Relaxed structures from a DFT study of dicobalt hexacarbonyl tert-butylacetylene adsorbed on Ru(0001), with a quarter layer of O in hcp hollows (2×2)

They can include metastable forms and reference structures, such as a clean host or a free molecule. Learned potentials proposed many of the starting structures, and made any amorphous part.

A slab (C12Co2H10O13Ru112), relaxed in r2SCAN+rVV10 with the first 56 atoms held:
149
Lattice="14.2712 0 0 -7.1356 12.3592 0 0 0 31" pbc="T T F"
Ru 4.077 0.589 5
Ru 11.213 0.589 5
Ru -0.51 1.471 5
Ru 6.626 1.471 5
Ru 2.039 2.354 5
Ru 9.174 2.354 5
Ru 4.587 3.237 5
Ru 11.723 3.237 5
Ru 0 4.12 5
Ru 7.136 4.12 5
Ru 2.548 5.003 5
Ru 9.684 5.003 5
Ru -2.039 5.885 5
Ru 5.097 5.885 5
Ru 0.51 6.768 5
Ru 7.645 6.768 5
Ru -4.077 7.651 5
Ru 3.058 7.651 5
Ru -1.529 8.534 5
Ru 5.607 8.534 5
Ru 1.019 9.416 5
Ru 8.155 9.416 5
Ru -3.568 10.299 5
Ru 3.568 10.299 5
Ru -1.019 11.182 5
Ru 6.116 11.182 5
Ru -5.606 12.065 5
Ru 1.529 12.065 5
Ru 5.606 0.294 7.126
Ru 12.742 0.294 7.126
Ru 1.019 1.177 7.126
Ru 8.155 1.177 7.126
Ru 3.568 2.06 7.126
Ru 10.703 2.06 7.126
Ru -1.019 2.943 7.126
Ru 6.116 2.943 7.126
Ru 1.529 3.825 7.126
Ru 8.665 3.825 7.126
Ru 4.077 4.708 7.126
Ru 11.213 4.708 7.126
Ru -0.51 5.591 7.126
Ru 6.626 5.591 7.126
Ru 2.039 6.474 7.126
Ru 9.174 6.474 7.126
Ru -2.549 7.357 7.126
Ru 4.587 7.357 7.126
Ru 0 8.239 7.126
Ru 7.136 8.239 7.126
Ru -4.587 9.122 7.126
Ru 2.548 9.122 7.126
Ru -2.039 10.005 7.126
Ru 5.097 10.005 7.126
Ru 0.51 10.888 7.126
Ru 7.645 10.888 7.126
Ru -4.077 11.771 7.126
Ru 3.058 11.771 7.126
Ru 4.079 0.593 9.216
Ru -0.526 1.45 9.235
Ru 2.061 2.362 9.223
Ru 9.18 2.353 9.236
Ru 11.709 3.213 9.239
Ru -2.039 5.914 9.236
Ru 5.091 5.875 9.22
Ru 0.493 6.779 9.238
Ru -4.078 7.656 9.239
Ru 1.012 9.408 9.239
Ru 6.117 11.181 9.215
Ru -5.596 12.029 9.238
Ru 11.237 0.615 9.28
Ru 6.633 1.447 9.268
Ru 4.551 3.241 9.284
Ru 0.012 4.127 9.25
Ru 7.153 4.143 9.272
Ru 2.553 4.973 9.255
Ru 9.668 4.999 9.276
Ru 7.645 6.742 9.274
Ru 3.075 7.665 9.27
Ru -1.533 8.522 9.277
Ru 5.583 8.524 9.269
Ru 8.166 9.437 9.255
Ru -3.589 10.312 9.265
Ru 3.571 10.273 9.272
Ru -1.003 11.202 9.273
Ru 1.503 12.068 9.273
Ru 1.008 1.25 11.311
Ru -1.037 2.909 11.311
Ru 6.114 2.949 11.268
Ru 11.238 4.71 11.284
Ru -0.523 5.581 11.329
Ru 2.033 6.471 11.281
Ru -0.046 8.216 11.347
Ru 7.143 8.25 11.265
Ru -4.623 9.221 11.345
Ru 5.04 9.903 11.349
Ru -2.058 10.033 11.274
Ru 3.039 11.76 11.289
Ru 5.705 0.281 11.364
Ru 8.074 1.12 11.359
Ru 3.565 2.149 11.374
Ru 8.621 3.909 11.362
Ru 4.035 4.621 11.367
Ru 6.712 5.569 11.367
Ru 9.094 6.409 11.351
Ru -2.468 7.397 11.389
Ru 4.563 7.433 11.361
Ru 2.65 9.103 11.357
Ru 7.714 10.848 11.382
Ru 0.469 10.979 11.363
Ru -4.115 11.717 11.383
Ru 12.758 0.304 11.467
Ru 10.769 2.096 11.487
Ru 1.541 3.818 11.493
H -5.659 12.209 12.362
O 4.126 0.614 12.508
O 9.054 2.381 12.532
O 5.089 5.877 12.485
O -4.169 7.687 12.463
O 1.04 9.427 12.484
O 6.118 11.006 12.549
C 11.242 0.639 12.875
C 0.399 2.324 12.864
C 1.224 5.225 12.981
C -1.725 5.694 13.142
O -2.849 5.067 13.322
O -1.627 6.97 13.367
O 3.33 12.174 13.394
O 1.9 6.138 13.455
Co 12.607 1.793 13.646
Co -0.246 4.28 13.555
C 0.273 2.506 14.2
H 2.422 0.698 14.32
H 2.868 3.102 14.433
C 11.61 2.784 14.73
C 12.795 0.454 14.773
H -6.179 12.318 14.976
C -0.299 5.029 15.124
C 1.727 0.707 15.159
C 1.155 2.119 15.372
C 2.353 3.091 15.398
O 10.933 3.257 15.515
O 5.637 11.929 15.492
H 2.053 4.11 15.641
H 2.275 0.41 16.055
O -0.317 5.59 16.118
H 3.059 2.753 16.159
C 0.421 2.198 16.711
H -0.356 1.44 16.798
H -0.035 3.175 16.87
H 1.135 2.03 17.519

A slab (C12Co2H10O13Ru112), relaxed in r2SCAN+rVV10 with the first 56 atoms held:
149
Lattice="14.2712 0 0 -7.1356 12.3592 0 0 0 31" pbc="T T F"
Ru 4.077 0.589 5
Ru 11.213 0.589 5
Ru -0.51 1.471 5
Ru 6.626 1.471 5
Ru 2.039 2.354 5
Ru 9.174 2.354 5
Ru 4.587 3.237 5
Ru 11.723 3.237 5
Ru 0 4.12 5
Ru 7.136 4.12 5
Ru 2.548 5.003 5
Ru 9.684 5.003 5
Ru -2.039 5.885 5
Ru 5.097 5.885 5
Ru 0.51 6.768 5
Ru 7.645 6.768 5
Ru -4.077 7.651 5
Ru 3.058 7.651 5
Ru -1.529 8.534 5
Ru 5.607 8.534 5
Ru 1.019 9.416 5
Ru 8.155 9.416 5
Ru -3.568 10.299 5
Ru 3.568 10.299 5
Ru -1.019 11.182 5
Ru 6.116 11.182 5
Ru -5.606 12.065 5
Ru 1.529 12.065 5
Ru 5.606 0.294 7.126
Ru 12.742 0.294 7.126
Ru 1.019 1.177 7.126
Ru 8.155 1.177 7.126
Ru 3.568 2.06 7.126
Ru 10.703 2.06 7.126
Ru -1.019 2.943 7.126
Ru 6.116 2.943 7.126
Ru 1.529 3.825 7.126
Ru 8.665 3.825 7.126
Ru 4.077 4.708 7.126
Ru 11.213 4.708 7.126
Ru -0.51 5.591 7.126
Ru 6.626 5.591 7.126
Ru 2.039 6.474 7.126
Ru 9.174 6.474 7.126
Ru -2.549 7.357 7.126
Ru 4.587 7.357 7.126
Ru 0 8.239 7.126
Ru 7.136 8.239 7.126
Ru -4.587 9.122 7.126
Ru 2.548 9.122 7.126
Ru -2.039 10.005 7.126
Ru 5.097 10.005 7.126
Ru 0.51 10.888 7.126
Ru 7.645 10.888 7.126
Ru -4.077 11.771 7.126
Ru 3.058 11.771 7.126
Ru 4.084 0.585 9.237
Ru 9.172 2.348 9.235
Ru 0 4.118 9.211
Ru 5.098 5.882 9.213
Ru -4.078 7.649 9.214
Ru 1.017 9.42 9.235
Ru 6.116 11.178 9.213
Ru 11.232 0.609 9.263
Ru 6.645 1.425 9.28
Ru -0.535 1.476 9.277
Ru 2.051 2.379 9.266
Ru 4.557 3.244 9.264
Ru 11.738 3.208 9.267
Ru 7.154 4.14 9.265
Ru 2.555 4.976 9.276
Ru 9.656 5.013 9.267
Ru -2.024 5.902 9.277
Ru 7.654 6.74 9.274
Ru 0.477 6.766 9.266
Ru 3.082 7.666 9.264
Ru -1.523 8.504 9.266
Ru 5.58 8.536 9.274
Ru 8.17 9.436 9.274
Ru -3.597 10.303 9.266
Ru 3.578 10.268 9.262
Ru -0.99 11.21 9.277
Ru -5.604 12.033 9.266
Ru 1.481 12.073 9.283
Ru 1.018 1.177 11.265
Ru 6.095 2.978 11.279
Ru 11.211 4.704 11.265
Ru 2.033 6.472 11.263
Ru -0.049 8.133 11.35
Ru 7.135 8.236 11.27
Ru 2.654 9.062 11.348
Ru -2.07 9.978 11.287
Ru 3.1 11.759 11.274
Ru 12.725 0.38 11.358
Ru 10.822 2.07 11.353
Ru 3.496 2.152 11.352
Ru -1.069 2.875 11.367
Ru 1.614 3.815 11.368
Ru 8.662 3.934 11.353
Ru 4.009 4.649 11.358
Ru 6.725 5.583 11.362
Ru -0.543 5.664 11.367
Ru 9.117 6.416 11.367
Ru -2.461 7.327 11.362
Ru 4.57 7.431 11.366
Ru -4.631 9.203 11.358
Ru 5.047 9.922 11.358
Ru 7.725 10.864 11.368
Ru -4.178 11.709 11.351
Ru 5.599 0.298 11.537
Ru 8.162 1.186 11.543
Ru 0.52 10.87 11.547
O -0.001 4.117 12.501
O 5.1 5.878 12.493
O -4.076 7.653 12.493
O 6.111 11.176 12.492
O 3.851 0.63 12.557
O 9.33 2.52 12.564
O 1.097 9.188 12.558
C -1.136 11.077 12.948
C 6.517 1.619 12.954
C 1.727 12.012 12.967
O 6.074 2.686 13.398
O -1.934 10.255 13.417
O 2.87 11.797 13.392
Co 7.17 0.003 13.628
H -0.268 8.936 14.648
H 2.129 9.66 14.675
O 8.05 3.941 15.088
C 7.962 2.821 15.278
C 6.348 0.108 15.366
C 0.228 11.602 15.479
H 5.302 0.246 15.599
Co 7.992 1.072 15.711
C -0.362 9.18 15.704
C 2.039 9.856 15.742
C 9.78 0.875 15.757
O 10.913 0.825 15.87
H -1.396 9.464 15.904
H 2.777 10.609 16.02
C 0.62 10.29 16.105
H -0.128 8.284 16.282
H 2.279 8.935 16.278
C 7.649 1.35 17.404
C 0.532 10.492 17.63
H -0.459 10.84 17.93
H 1.278 11.208 17.977
H 0.725 9.537 18.122
O 7.393 1.555 18.498

A slab (C12Co2H10O13Ru112), relaxed in r2SCAN+rVV10 with the first 56 atoms held:
149
Lattice="14.2712 0 0 -7.1356 12.3592 0 0 0 31" pbc="T T F"
Ru 4.077 0.589 5
Ru 11.213 0.589 5
Ru -0.51 1.471 5
Ru 6.626 1.471 5
Ru 2.039 2.354 5
Ru 9.174 2.354 5
Ru 4.587 3.237 5
Ru 11.723 3.237 5
Ru 0 4.12 5
Ru 7.136 4.12 5
Ru 2.548 5.003 5
Ru 9.684 5.003 5
Ru -2.039 5.885 5
Ru 5.097 5.885 5
Ru 0.51 6.768 5
Ru 7.645 6.768 5
Ru -4.077 7.651 5
Ru 3.058 7.651 5
Ru -1.529 8.534 5
Ru 5.607 8.534 5
Ru 1.019 9.416 5
Ru 8.155 9.416 5
Ru -3.568 10.299 5
Ru 3.568 10.299 5
Ru -1.019 11.182 5
Ru 6.116 11.182 5
Ru -5.606 12.065 5
Ru 1.529 12.065 5
Ru 5.606 0.294 7.126
Ru 12.742 0.294 7.126
Ru 1.019 1.177 7.126
Ru 8.155 1.177 7.126
Ru 3.568 2.06 7.126
Ru 10.703 2.06 7.126
Ru -1.019 2.943 7.126
Ru 6.116 2.943 7.126
Ru 1.529 3.825 7.126
Ru 8.665 3.825 7.126
Ru 4.077 4.708 7.126
Ru 11.213 4.708 7.126
Ru -0.51 5.591 7.126
Ru 6.626 5.591 7.126
Ru 2.039 6.474 7.126
Ru 9.174 6.474 7.126
Ru -2.549 7.357 7.126
Ru 4.587 7.357 7.126
Ru 0 8.239 7.126
Ru 7.136 8.239 7.126
Ru -4.587 9.122 7.126
Ru 2.548 9.122 7.126
Ru -2.039 10.005 7.126
Ru 5.097 10.005 7.126
Ru 0.51 10.888 7.126
Ru 7.645 10.888 7.126
Ru -4.077 11.771 7.126
Ru 3.058 11.771 7.126
Ru 4.073 0.576 9.227
Ru 9.171 2.354 9.233
Ru -0.002 4.128 9.237
Ru 5.099 5.88 9.221
Ru 7.636 6.746 9.232
Ru -4.083 7.647 9.244
Ru -1.519 8.518 9.221
Ru 1.019 9.407 9.224
Ru -0.991 11.198 9.249
Ru 6.125 11.177 9.234
Ru 11.226 0.61 9.271
Ru 6.635 1.446 9.256
Ru -0.533 1.474 9.277
Ru 2.046 2.368 9.27
Ru 4.56 3.246 9.264
Ru 11.725 3.224 9.291
Ru 7.139 4.12 9.266
Ru 2.558 4.975 9.273
Ru 9.67 4.993 9.251
Ru -2.022 5.891 9.262
Ru 0.486 6.766 9.265
Ru 3.077 7.665 9.271
Ru 5.579 8.541 9.261
Ru 8.17 9.437 9.251
Ru -3.584 10.296 9.25
Ru 3.572 10.274 9.265
Ru -5.594 12.02 9.281
Ru 1.505 12.065 9.266
Ru 1.008 1.189 11.299
Ru 3.55 2.167 11.342
Ru 6.106 2.919 11.263
Ru 11.185 4.728 11.309
Ru 6.67 5.561 11.322
Ru 9.108 6.425 11.277
Ru 2.047 6.474 11.268
Ru -0.003 8.21 11.323
Ru 7.11 8.195 11.273
Ru -2.082 9.971 11.326
Ru 3.046 11.767 11.267
Ru 5.706 0.313 11.37
Ru 12.686 0.374 11.358
Ru 8.1 1.106 11.357
Ru 10.795 2.03 11.367
Ru -1.085 2.866 11.363
Ru 1.631 3.808 11.36
Ru 8.618 3.881 11.352
Ru 4.015 4.642 11.363
Ru -0.496 5.641 11.36
Ru -2.431 7.363 11.397
Ru 4.544 7.441 11.358
Ru 2.65 9.096 11.364
Ru 5.009 9.951 11.354
Ru 0.514 10.958 11.391
Ru -4.572 9.076 11.47
Ru 7.665 10.857 11.526
Ru -4.088 11.771 11.461
H -1.076 11.031 12.36
O 4.163 0.747 12.533
O 9.178 2.332 12.479
O 0.013 4.079 12.481
O 5.087 5.885 12.488
O 1.081 9.392 12.52
O 5.935 11.211 12.554
C 8.063 9.176 12.925
C -5.538 12.095 12.942
C -3.156 9.744 12.989
O 8.894 5.928 13.332
C -1.774 7.177 13.322
O 1.211 0.797 13.447
O 10.9 4.913 13.389
C 10.176 5.964 13.428
O 7.245 8.39 13.416
Co -5.043 10.405 13.631
Co -3.455 7.772 13.759
O -0.824 6.769 13.9
C -3.282 9.779 14.33
H -1.59 11.988 14.336
H -0.608 9.647 14.559
H 3.983 0.019 15.062
C -5.853 10.644 15.161
C -2.217 11.837 15.214
C -3.474 7.265 15.418
C -1.11 9.622 15.529
C -2.465 10.344 15.479
H -1.212 8.581 15.835
O 7.799 10.78 16.109
H -1.705 12.268 16.078
H -0.469 10.126 16.256
O -3.448 6.824 16.473
C -3.17 10.223 16.831
H -4.008 10.915 16.903
H -3.535 9.218 17.034
H -2.463 10.487 17.619

A slab (C12Co2H10O13Ru112), relaxed in r2SCAN+rVV10 with the first 56 atoms held:
149
Lattice="14.2712 0 0 -7.1356 12.3592 0 0 0 31" pbc="T T F"
Ru 4.077 0.589 5
Ru 11.213 0.589 5
Ru -0.51 1.471 5
Ru 6.626 1.471 5
Ru 2.039 2.354 5
Ru 9.174 2.354 5
Ru 4.587 3.237 5
Ru 11.723 3.237 5
Ru 0 4.12 5
Ru 7.136 4.12 5
Ru 2.548 5.003 5
Ru 9.684 5.003 5
Ru -2.039 5.885 5
Ru 5.097 5.885 5
Ru 0.51 6.768 5
Ru 7.645 6.768 5
Ru -4.077 7.651 5
Ru 3.058 7.651 5
Ru -1.529 8.534 5
Ru 5.607 8.534 5
Ru 1.019 9.416 5
Ru 8.155 9.416 5
Ru -3.568 10.299 5
Ru 3.568 10.299 5
Ru -1.019 11.182 5
Ru 6.116 11.182 5
Ru -5.606 12.065 5
Ru 1.529 12.065 5
Ru 5.606 0.294 7.126
Ru 12.742 0.294 7.126
Ru 1.019 1.177 7.126
Ru 8.155 1.177 7.126
Ru 3.568 2.06 7.126
Ru 10.703 2.06 7.126
Ru -1.019 2.943 7.126
Ru 6.116 2.943 7.126
Ru 1.529 3.825 7.126
Ru 8.665 3.825 7.126
Ru 4.077 4.708 7.126
Ru 11.213 4.708 7.126
Ru -0.51 5.591 7.126
Ru 6.626 5.591 7.126
Ru 2.039 6.474 7.126
Ru 9.174 6.474 7.126
Ru -2.549 7.357 7.126
Ru 4.587 7.357 7.126
Ru 0 8.239 7.126
Ru 7.136 8.239 7.126
Ru -4.587 9.122 7.126
Ru 2.548 9.122 7.126
Ru -2.039 10.005 7.126
Ru 5.097 10.005 7.126
Ru 0.51 10.888 7.126
Ru 7.645 10.888 7.126
Ru -4.077 11.771 7.126
Ru 3.058 11.771 7.126
Ru 4.074 0.585 9.21
Ru 11.243 0.587 9.246
Ru 6.605 1.441 9.223
Ru 9.177 2.348 9.236
Ru 11.752 3.226 9.244
Ru -0.002 4.114 9.214
Ru 7.131 4.131 9.248
Ru 9.658 5.021 9.248
Ru 5.094 5.887 9.217
Ru -4.084 7.642 9.234
Ru 1.015 9.421 9.225
Ru 6.121 11.186 9.221
Ru 1.512 12.047 9.23
Ru -0.527 1.476 9.277
Ru 2.052 2.379 9.276
Ru 4.583 3.231 9.272
Ru 2.551 4.976 9.267
Ru -2.026 5.907 9.271
Ru 7.651 6.725 9.295
Ru 0.484 6.772 9.281
Ru 3.06 7.678 9.267
Ru -1.519 8.509 9.276
Ru 5.586 8.542 9.278
Ru 8.17 9.43 9.277
Ru -3.591 10.308 9.273
Ru 3.576 10.284 9.279
Ru -1.019 11.215 9.278
Ru -5.599 12.031 9.275
Ru 1.031 1.173 11.273
Ru 8.172 1.181 11.281
Ru 10.761 2.049 11.287
Ru -1.05 2.87 11.349
Ru 8.694 3.826 11.345
Ru 3.985 4.653 11.338
Ru 11.245 4.69 11.277
Ru 2.039 6.472 11.27
Ru 4.516 7.469 11.341
Ru 7.125 8.253 11.304
Ru -2.044 10.015 11.278
Ru 0.48 10.943 11.337
Ru 3.021 11.79 11.287
Ru 12.746 0.371 11.355
Ru 3.53 2.139 11.357
Ru 6.198 2.944 11.35
Ru 1.616 3.806 11.369
Ru -0.53 5.677 11.365
Ru -2.445 7.362 11.366
Ru -0.061 8.169 11.366
Ru 2.635 9.111 11.364
Ru -4.596 9.219 11.362
Ru 5.039 9.948 11.361
Ru 7.75 10.873 11.367
Ru -4.133 11.712 11.366
Ru 5.716 0.322 11.501
Ru 6.616 5.548 11.502
Ru 9.152 6.442 11.514
O 3.963 0.613 12.526
O 0.001 4.116 12.492
O 4.89 5.967 12.522
O 1.013 9.408 12.482
O 6.123 11.181 12.485
O -3.969 7.767 12.553
C 7.572 6.736 12.938
C 9.789 4.67 12.965
C 9.476 1.015 13.108
O 10.448 1.855 13.317
C 6.281 3.672 13.276
O 2.546 12.105 13.308
C 6.545 0.493 13.42
H 5.202 3.864 13.421
O 10.931 4.624 13.411
O 7.211 7.808 13.442
Co 7.71 2.045 13.597
Co 8.119 5.042 13.597
O -0.858 12.108 14.295
C 6.988 3.671 14.472
H 4.913 5.334 14.966
C 8.274 1.481 15.146
H 4.467 2.778 15.125
C 8.707 5.775 15.069
C 6.267 3.829 15.819
C 5.562 5.199 15.833
H 6.275 6.024 15.848
H 5.645 1.732 15.927
C 5.199 2.727 15.936
O 9.179 6.349 15.934
O 8.678 1.025 16.109
H 4.948 5.272 16.733
H 4.661 2.848 16.879
H 8.081 4.344 16.944
C 7.183 3.738 17.043
H 7.484 2.716 17.254
H 6.638 4.101 17.916

A slab (C12Co2H10O13Ru112), relaxed in rev-vdW-DF2 with the first 56 atoms held:
149
Lattice="14.3468 0 0 -7.1734 12.4247 0 0 0 31.1643" pbc="T T F"
Ru 4.099 0.592 5.027
Ru 11.272 0.592 5.027
Ru -0.513 1.479 5.027
Ru 6.661 1.479 5.027
Ru 2.05 2.366 5.027
Ru 9.223 2.366 5.027
Ru 4.611 3.254 5.027
Ru 11.785 3.254 5.027
Ru 0 4.142 5.027
Ru 7.174 4.142 5.027
Ru 2.562 5.029 5.027
Ru 9.735 5.029 5.027
Ru -2.05 5.916 5.027
Ru 5.124 5.916 5.027
Ru 0.513 6.804 5.027
Ru 7.686 6.804 5.027
Ru -4.099 7.692 5.027
Ru 3.074 7.692 5.027
Ru -1.537 8.579 5.027
Ru 5.637 8.579 5.027
Ru 1.024 9.466 5.027
Ru 8.198 9.466 5.027
Ru -3.587 10.354 5.027
Ru 3.587 10.354 5.027
Ru -1.024 11.241 5.027
Ru 6.148 11.241 5.027
Ru -5.636 12.129 5.027
Ru 1.537 12.129 5.027
Ru 5.636 0.296 7.164
Ru 12.809 0.296 7.164
Ru 1.024 1.183 7.164
Ru 8.198 1.183 7.164
Ru 3.587 2.071 7.164
Ru 10.76 2.071 7.164
Ru -1.024 2.959 7.164
Ru 6.148 2.959 7.164
Ru 1.537 3.845 7.164
Ru 8.711 3.845 7.164
Ru 4.099 4.733 7.164
Ru 11.272 4.733 7.164
Ru -0.513 5.621 7.164
Ru 6.661 5.621 7.164
Ru 2.05 6.508 7.164
Ru 9.223 6.508 7.164
Ru -2.562 7.396 7.164
Ru 4.611 7.396 7.164
Ru 0 8.283 7.164
Ru 7.174 8.283 7.164
Ru -4.611 9.17 7.164
Ru 2.561 9.17 7.164
Ru -2.05 10.058 7.164
Ru 5.124 10.058 7.164
Ru 0.513 10.946 7.164
Ru 7.686 10.946 7.164
Ru -4.099 11.833 7.164
Ru 3.074 11.833 7.164
Ru 4.096 0.589 9.262
Ru 11.302 0.589 9.296
Ru -0.529 1.484 9.323
Ru 6.64 1.452 9.273
Ru 2.063 2.391 9.322
Ru 9.226 2.361 9.283
Ru 4.608 3.248 9.319
Ru 11.813 3.245 9.294
Ru -0.002 4.137 9.264
Ru 7.168 4.152 9.296
Ru 2.564 5.005 9.313
Ru 9.709 5.046 9.297
Ru -2.037 5.937 9.319
Ru 5.122 5.919 9.267
Ru 0.488 6.807 9.328
Ru 7.692 6.763 9.344
Ru -4.106 7.683 9.284
Ru 3.076 7.718 9.314
Ru -1.528 8.556 9.322
Ru 5.617 8.588 9.326
Ru 1.02 9.472 9.274
Ru 8.212 9.479 9.325
Ru 3.595 10.34 9.328
Ru -3.609 10.362 9.319
Ru 6.153 11.245 9.271
Ru -1.024 11.274 9.325
Ru -5.63 12.097 9.321
Ru 1.521 12.111 9.28
Ru 1.036 1.18 11.333
Ru 8.216 1.189 11.342
Ru 10.815 2.062 11.347
Ru 11.307 4.716 11.34
Ru 2.049 6.507 11.331
Ru -2.055 10.069 11.339
Ru 12.816 0.372 11.414
Ru 3.546 2.15 11.416
Ru -1.052 2.887 11.408
Ru 6.231 2.959 11.411
Ru 1.619 3.828 11.427
Ru 8.736 3.842 11.406
Ru 4.007 4.68 11.396
Ru -0.532 5.707 11.425
Ru -2.459 7.403 11.425
Ru 4.54 7.505 11.4
Ru -0.058 8.217 11.424
Ru 7.163 8.301 11.367
Ru 2.645 9.159 11.424
Ru -4.619 9.267 11.421
Ru 5.066 10.004 11.421
Ru 7.787 10.933 11.425
Ru 0.482 10.999 11.397
Ru -4.153 11.777 11.423
Ru 3.037 11.852 11.352
Ru 5.744 0.322 11.561
Ru 6.651 5.579 11.555
Ru 9.201 6.478 11.576
O 3.981 0.619 12.592
O 0 4.141 12.561
O 4.917 5.996 12.587
O -3.986 7.811 12.621
O 1.019 9.457 12.552
O 6.155 11.241 12.552
C 9.833 4.71 13.011
C 7.611 6.771 12.996
C 9.515 1.034 13.167
C 6.319 3.693 13.348
O 10.5 1.874 13.378
O 2.556 12.18 13.372
C 6.563 0.493 13.491
H 5.227 3.878 13.469
O 10.977 4.656 13.481
O 7.247 7.846 13.513
Co 7.738 2.066 13.667
Co 8.144 5.06 13.667
O -0.883 12.192 14.387
C 7.002 3.69 14.559
H 4.944 5.392 15.04
C 8.326 1.513 15.223
H 4.447 2.84 15.185
C 8.748 5.783 15.152
C 6.273 3.853 15.905
C 5.587 5.239 15.919
H 6.318 6.059 15.949
H 5.606 1.755 15.993
C 5.178 2.767 16.006
O 9.235 6.35 16.026
O 8.746 1.072 16.198
H 4.96 5.316 16.82
H 4.633 2.893 16.953
H 8.103 4.326 17.043
C 7.18 3.742 17.14
H 7.454 2.705 17.359
H 6.637 4.126 18.015

A slab (C12Co2H10O13Ru112), relaxed in vdW-DF2 with the first 56 atoms held:
149
Lattice="14.7878 0 0 -7.3939 12.8066 0 0 0 32.1222" pbc="T T F"
Ru 4.225 0.61 5.181
Ru 11.619 0.61 5.181
Ru -0.529 1.524 5.181
Ru 6.866 1.524 5.181
Ru 2.113 2.439 5.181
Ru 9.506 2.439 5.181
Ru 4.753 3.354 5.181
Ru 12.147 3.354 5.181
Ru 0 4.269 5.181
Ru 7.394 4.269 5.181
Ru 2.64 5.184 5.181
Ru 10.035 5.184 5.181
Ru -2.113 6.098 5.181
Ru 5.282 6.098 5.181
Ru 0.528 7.013 5.181
Ru 7.922 7.013 5.181
Ru -4.225 7.928 5.181
Ru 3.169 7.928 5.181
Ru -1.584 8.843 5.181
Ru 5.81 8.843 5.181
Ru 1.056 9.757 5.181
Ru 8.45 9.757 5.181
Ru -3.697 10.672 5.181
Ru 3.697 10.672 5.181
Ru -1.056 11.587 5.181
Ru 6.337 11.587 5.181
Ru -5.809 12.502 5.181
Ru 1.584 12.502 5.181
Ru 5.809 0.305 7.384
Ru 13.203 0.305 7.384
Ru 1.056 1.22 7.384
Ru 8.45 1.22 7.384
Ru 3.697 2.135 7.384
Ru 11.09 2.135 7.384
Ru -1.056 3.05 7.384
Ru 6.337 3.05 7.384
Ru 1.584 3.963 7.384
Ru 8.979 3.963 7.384
Ru 4.225 4.878 7.384
Ru 11.619 4.878 7.384
Ru -0.528 5.793 7.384
Ru 6.866 5.793 7.384
Ru 2.113 6.708 7.384
Ru 9.506 6.708 7.384
Ru -2.641 7.623 7.384
Ru 4.753 7.623 7.384
Ru 0 8.537 7.384
Ru 7.394 8.537 7.384
Ru -4.753 9.452 7.384
Ru 2.64 9.452 7.384
Ru -2.113 10.367 7.384
Ru 5.282 10.367 7.384
Ru 0.528 11.282 7.384
Ru 7.922 11.282 7.384
Ru -4.225 12.197 7.384
Ru 3.169 12.197 7.384
Ru 4.242 0.607 9.55
Ru -0.004 4.263 9.539
Ru 5.265 6.096 9.532
Ru 6.341 11.589 9.542
Ru 11.653 0.612 9.574
Ru -0.549 1.534 9.607
Ru 6.856 1.497 9.551
Ru 9.49 2.421 9.606
Ru 2.123 2.469 9.599
Ru 12.178 3.345 9.578
Ru 4.754 3.36 9.602
Ru 7.387 4.279 9.578
Ru 2.644 5.152 9.604
Ru 10.006 5.196 9.588
Ru -2.1 6.12 9.618
Ru 0.494 7.015 9.617
Ru 7.924 6.969 9.628
Ru -4.239 7.914 9.566
Ru 3.171 7.956 9.598
Ru -1.577 8.813 9.613
Ru 5.786 8.861 9.612
Ru 1.045 9.766 9.552
Ru 8.47 9.779 9.612
Ru 3.712 10.64 9.598
Ru -3.722 10.681 9.607
Ru -1.055 11.644 9.638
Ru -5.807 12.464 9.607
Ru 1.547 12.505 9.577
Ru 1.066 1.216 11.665
Ru 11.174 2.128 11.686
Ru 3.639 2.222 11.736
Ru 11.635 4.855 11.674
Ru 2.107 6.704 11.668
Ru 4.681 7.743 11.741
Ru 7.39 8.564 11.692
Ru -2.115 10.382 11.684
Ru 3.151 12.167 11.651
Ru 13.216 0.391 11.756
Ru -1.091 2.966 11.76
Ru 6.387 3.086 11.802
Ru 1.685 3.942 11.777
Ru 8.979 3.951 11.771
Ru 4.129 4.81 11.753
Ru 6.892 5.79 11.839
Ru -0.558 5.894 11.784
Ru -2.526 7.622 11.784
Ru -0.071 8.458 11.776
Ru 2.741 9.429 11.77
Ru -4.768 9.56 11.772
Ru 5.216 10.293 11.771
Ru 8.043 11.266 11.78
Ru 0.493 11.356 11.758
Ru -4.295 12.122 11.771
Ru 8.556 1.205 11.857
Ru 9.452 6.669 11.887
Ru 5.977 0.319 12
O 4.092 0.634 12.913
O 0.002 4.267 12.901
O 5.095 6.164 12.899
O -4.135 8.02 12.946
O 1.049 9.752 12.887
O 6.347 11.586 12.888
C 10.032 0.831 13.467
C 9.979 4.699 13.488
C 7.79 6.879 13.526
O 10.804 1.794 13.83
C 5.845 3.376 13.826
O 2.764 12.417 13.839
O 11.126 4.689 13.91
O 7.482 7.991 13.946
Co 7.404 2.121 14.031
H 4.871 2.962 14.072
Co 8.217 5.154 14.115
C 6.543 0.431 14.171
C 6.511 4.147 14.762
O -1.14 12.45 14.993
H 3.73 4.332 15.414
H 5.18 6.47 15.399
C 8.397 1.881 15.531
C 8.897 5.619 15.725
H 4.353 2.828 16.129
C 5.817 4.493 16.128
C 4.368 3.918 16.199
C 5.69 6.042 16.264
H 6.655 6.534 16.368
O 8.998 1.74 16.501
O 9.44 6 16.664
H 3.929 4.192 17.161
H 5.104 6.27 17.158
C 6.592 3.92 17.345
H 6.533 2.83 17.362
H 7.642 4.203 17.354
H 6.139 4.293 18.267
